Relaxed structures from a DFT study of anatase TiO2 with 2 Al for Ti and 1 O vacancy in 16 formula units; one quasi-random cell, stress-free

They can include metastable forms, forms that only their symmetry keeps from distorting, and reference structures, such as a clean host or a free molecule. Many lattices were held, and may come from another functional. Learned potentials proposed many of the starting structures, and made any amorphous part.

A crystal, started in the anatase structure (2 Al, 31 O and 14 Ti atoms), loosely relaxed in PBEsol with the lattice free:
47
Lattice="7.574 0.0013 -0.0406 0.0013 7.4686 0.0019 -0.0506 0.0023 9.5737" pbc="T T T"
Al 3.776 3.741 0.015
Ti 3.772 7.44 -0.014
O 7.552 1.864 0.332
O 3.916 1.875 0.442
O 0.056 5.612 0.408
O 3.76 5.598 0.437
O 7.425 3.757 1.936
O 7.418 7.455 1.923
O 3.673 0.04 2.027
O 3.688 3.696 1.993
Ti 7.437 1.874 2.183
Ti 3.968 1.877 2.346
Ti 3.693 5.587 2.395
Ti 7.48 5.606 2.395
O 1.811 5.605 2.818
O 5.584 5.606 2.794
O 5.755 1.868 3.047
O 1.419 1.863 3.148
O 7.502 5.606 4.34
O 3.718 1.886 4.365
O 3.702 5.583 4.401
Ti 1.82 5.585 4.8
Ti 5.616 5.561 4.771
Ti 2.021 1.88 4.89
Al 5.414 1.873 4.928
O 1.737 0.016 5.23
O 5.687 0.054 5.171
O 1.729 3.72 5.235
O 5.699 3.684 5.164
O 5.57 5.596 6.725
O 1.833 1.869 6.833
O 5.544 1.875 6.771
O 1.842 5.598 6.794
Ti 5.605 7.461 7.144
Ti 5.576 3.737 7.231
Ti 1.824 7.45 7.227
Ti 1.857 3.743 7.302
O 7.497 3.758 7.586
O 3.712 7.446 7.596
O 7.495 7.445 7.555
O 3.716 3.752 7.658
O 5.613 7.439 9.142
O 1.828 0.048 9.18
O 1.845 3.703 9.224
O 5.603 3.775 9.186
Ti 7.493 3.787 9.498
Ti 7.487 7.427 9.498

A crystal, started in the anatase structure (2 Al, 31 O and 14 Ti atoms), loosely relaxed in PBEsol with the lattice free:
47
Lattice="7.4548 -0.0014 -0.0027 -0.0013 7.5837 -0.088 -0.0035 -0.1098 9.6199" pbc="T T T"
Ti 7.41 7.547 -0.054
O 7.414 1.872 0.382
O 7.431 5.677 0.38
O 3.721 1.97 0.464
O 3.698 4.427 1.382
O 3.694 7.484 1.723
O 7.426 3.797 1.946
O 7.435 0.02 1.989
Ti 7.428 5.702 2.34
Ti 7.411 1.931 2.381
Ti 3.706 1.644 2.488
Ti 3.705 5.751 2.5
O 1.88 1.981 2.774
O 5.525 1.954 2.808
O 1.812 5.809 2.827
O 5.593 5.798 2.816
O 7.425 1.792 4.345
O 3.708 1.645 4.38
O 3.693 5.502 4.379
O 7.439 5.477 4.367
Ti 1.795 1.82 4.825
Al 5.582 1.799 4.79
Ti 5.594 5.526 4.8
Ti 1.805 5.571 4.8
O 5.536 3.664 5.142
O 5.605 7.491 5.112
O 1.877 3.684 5.191
O 1.796 7.48 5.162
O 5.623 1.816 6.715
O 5.537 5.605 6.721
O 1.763 1.817 6.777
O 1.857 5.612 6.76
Ti 5.59 -0.048 7.084
Ti 5.565 3.679 7.122
Ti 1.795 7.501 7.089
Ti 1.82 3.709 7.193
O 3.701 0.093 7.572
O 3.701 3.681 7.583
O 7.421 3.763 7.582
O 7.419 -0.064 7.662
O 1.849 3.666 9.14
O 5.551 3.669 9.132
O 5.515 7.337 9.138
O 1.879 7.351 9.128
Al 3.705 3.53 9.41
Ti 3.714 0.18 9.471
Ti 7.401 3.66 9.57

A crystal, started in the anatase structure (2 Al, 31 O and 14 Ti atoms), relaxed in PBEsol with the lattice free:
47
Lattice="7.5563 -0.0014 0.0278 -0.0014 7.4645 -0.0026 0.0346 -0.0033 9.5707" pbc="T T T"
Ti 0.016 0.002 0.006
Ti 0.007 3.765 0.005
O 3.813 1.898 0.346
O 3.763 5.602 0.37
O 7.447 1.875 0.532
O 0.022 5.627 0.488
O 3.888 3.772 1.922
O 3.899 0.001 1.95
O 0.1 0.057 2.076
O 0.096 3.713 2.077
Ti 3.878 1.902 2.185
Ti 3.857 5.599 2.382
Ti 7.387 1.888 2.454
Ti 0.081 5.619 2.469
O 1.964 5.619 2.827
O 5.745 5.614 2.839
O 2.277 1.881 3.102
O 5.575 1.885 3.085
O 0.044 1.899 4.423
O 0.075 5.595 4.428
O 3.84 5.616 4.374
Ti 1.981 5.595 4.809
Ti 5.695 5.573 4.817
Ti 1.764 1.892 4.882
Al 5.89 1.885 4.973
O 2.063 0.037 5.232
O 5.627 0.067 5.217
O 2.099 3.722 5.236
O 5.594 3.692 5.211
O 1.925 1.882 6.838
O 5.787 1.886 6.818
O 1.912 5.607 6.79
O 5.775 5.605 6.768
Ti 1.952 0.002 7.232
Ti 5.728 0.008 7.191
Ti 5.705 3.746 7.271
Ti 1.983 3.754 7.303
O 0.064 3.76 7.643
O 3.842 7.446 7.593
O 0.063 7.461 7.612
O 3.843 3.769 7.675
O 1.932 0.05 9.191
O 1.946 3.719 9.233
O 5.723 3.773 9.227
O 5.738 7.455 9.183
Ti 3.85 7.401 9.548
Al 3.841 3.769 9.568

A crystal, started in the anatase structure (2 Al, 31 O and 14 Ti atoms), relaxed in r2SCAN+rVV10 with the lattice free:
47
Lattice="7.5438 -0.0009 0.0183 -0.0009 7.477 -0.0036 0.0226 -0.0046 9.5392" pbc="T T T"
Ti 0.022 0.004 0.009
Ti 0.013 3.769 0.01
O 3.823 1.906 0.342
O 3.773 5.606 0.357
O 7.467 1.879 0.521
O 0.038 5.636 0.478
O 3.87 0.003 1.947
O 3.862 3.776 1.915
O 0.078 0.053 2.076
O 0.075 3.722 2.077
Ti 3.852 1.909 2.175
Ti 7.404 1.892 2.448
Ti 3.841 5.606 2.365
Ti 0.069 5.629 2.456
O 1.952 5.626 2.81
O 5.726 5.622 2.814
O 2.198 1.885 3.043
O 5.558 1.888 3.07
O 0.032 1.907 4.435
O 0.068 5.6 4.421
O 3.828 5.629 4.359
Ti 1.975 5.6 4.793
Ti 5.68 5.576 4.798
Ti 1.757 1.896 4.858
Al 5.865 1.889 4.942
O 2.063 0.041 5.201
O 5.61 0.073 5.185
O 2.108 3.722 5.204
O 5.57 3.692 5.18
O 5.754 5.612 6.742
O 1.915 1.886 6.816
O 5.76 1.891 6.784
O 1.904 5.615 6.767
Ti 5.711 0.013 7.149
Ti 1.945 0.004 7.202
Ti 5.686 3.748 7.238
Ti 1.976 3.758 7.28
O 0.057 0 7.581
O 0.057 3.761 7.613
O 3.83 7.459 7.558
O 3.832 3.773 7.651
O 1.926 0.047 9.162
O 1.945 3.725 9.206
O 5.706 3.775 9.2
O 5.724 7.47 9.152
Al 3.832 3.774 9.537
Ti 3.841 7.408 9.517

A crystal, started in the anatase structure (2 Al, 31 O and 14 Ti atoms), relaxed in LDA with the lattice free:
47
Lattice="7.4663 -0.001 0.0099 -0.001 7.4215 -0.0035 0.0118 -0.0044 9.476" pbc="T T T"
Ti 0.025 0.008 0.018
Ti 0.014 3.738 0.016
O 3.784 1.888 0.34
O 3.749 5.567 0.359
O 7.42 1.866 0.519
O 0.029 5.595 0.472
O 3.81 0.006 1.937
O 3.806 3.745 1.911
O 0.078 0.048 2.056
O 0.075 3.7 2.057
Ti 3.806 1.892 2.16
Ti 7.387 1.877 2.434
Ti 0.061 5.586 2.433
Ti 3.795 5.567 2.35
O 1.926 5.588 2.791
O 5.662 5.586 2.791
O 2.117 1.872 2.994
O 5.507 1.873 3.032
O 3.786 5.583 4.326
O 0.028 1.89 4.422
O 0.065 5.559 4.39
Ti 1.74 1.879 4.827
Ti 5.625 5.545 4.763
Ti 1.952 5.561 4.758
Al 5.782 1.873 4.893
O 5.542 0.061 5.144
O 5.507 3.672 5.145
O 2.061 0.042 5.162
O 2.099 3.691 5.169
O 5.676 1.872 6.73
O 1.851 5.573 6.711
O 5.699 5.572 6.695
O 1.88 1.869 6.768
Ti 1.913 0.001 7.149
Ti 5.645 0.011 7.102
Ti 1.938 3.731 7.218
Ti 5.621 3.72 7.175
O 0.046 0.004 7.534
O 3.779 7.388 7.508
O 0.045 3.725 7.561
O 3.781 3.755 7.588
O 1.899 0.045 9.097
O 5.657 0.014 9.089
O 1.914 3.704 9.14
O 5.64 3.732 9.133
Al 3.782 3.746 9.469
Ti 3.789 7.357 9.453
